Relaxed structures: Mn2Co3Ga

In Mn2Co3Ga, every Ga atom was replaced by Al, Zn or In. Each began in the structure of Mn2Co3Ga, and the atoms and the lattice relaxed within its symmetry.

Mn2Co3Ga (P-3m1), spin-polarized, relaxed in SOGGA (VASP):
{"group": "P-3m1", "cell": {"a": 3.965, "c": 9.735}, "sites": [["Co", "2c", 0, 0, 0.2457], ["Co", "2d", "1/3", "2/3", 0.4175], ["Co", "2d", "1/3", "2/3", 0.9201], ["Ga", "2d", "1/3", "2/3", 0.6671], ["Mn", "1a", 0, 0, 0], ["Mn", "1b", 0, 0, 0.5], ["Mn", "2d", "1/3", "2/3", 0.168]]}

Mn2Co3Al (P-3m1), spin-polarized, relaxed in SOGGA (VASP):
{"group": "P-3m1", "cell": {"a": 3.964, "c": 9.727}, "sites": [["Al", "2d", "1/3", "2/3", 0.6668], ["Co", "2c", 0, 0, 0.2461], ["Co", "2d", "1/3", "2/3", 0.4174], ["Co", "2d", "1/3", "2/3", 0.9196], ["Mn", "1a", 0, 0, 0], ["Mn", "1b", 0, 0, 0.5], ["Mn", "2d", "1/3", "2/3", 0.1682]]}

Mn2Co3Zn (P-3m1), spin-polarized, relaxed in SOGGA (VASP):
{"group": "P-3m1", "cell": {"a": 3.95, "c": 9.673}, "sites": [["Co", "2c", 0, 0, 0.2429], ["Co", "2d", "1/3", "2/3", 0.4176], ["Co", "2d", "1/3", "2/3", 0.9224], ["Mn", "1a", 0, 0, 0], ["Mn", "1b", 0, 0, 0.5], ["Mn", "2d", "1/3", "2/3", 0.1711], ["Zn", "2d", "1/3", "2/3", 0.6685]]}

Mn2Co3In (P-3m1), spin-polarized, relaxed in SOGGA (VASP):
{"group": "P-3m1", "cell": {"a": 4.072, "c": 10.075}, "sites": [["Co", "2c", 0, 0, 0.2322], ["Co", "2d", "1/3", "2/3", 0.4184], ["Co", "2d", "1/3", "2/3", 0.9276], ["In", "2d", "1/3", "2/3", 0.6715], ["Mn", "1a", 0, 0, 0], ["Mn", "1b", 0, 0, 0.5], ["Mn", "2d", "1/3", "2/3", 0.1624]]}
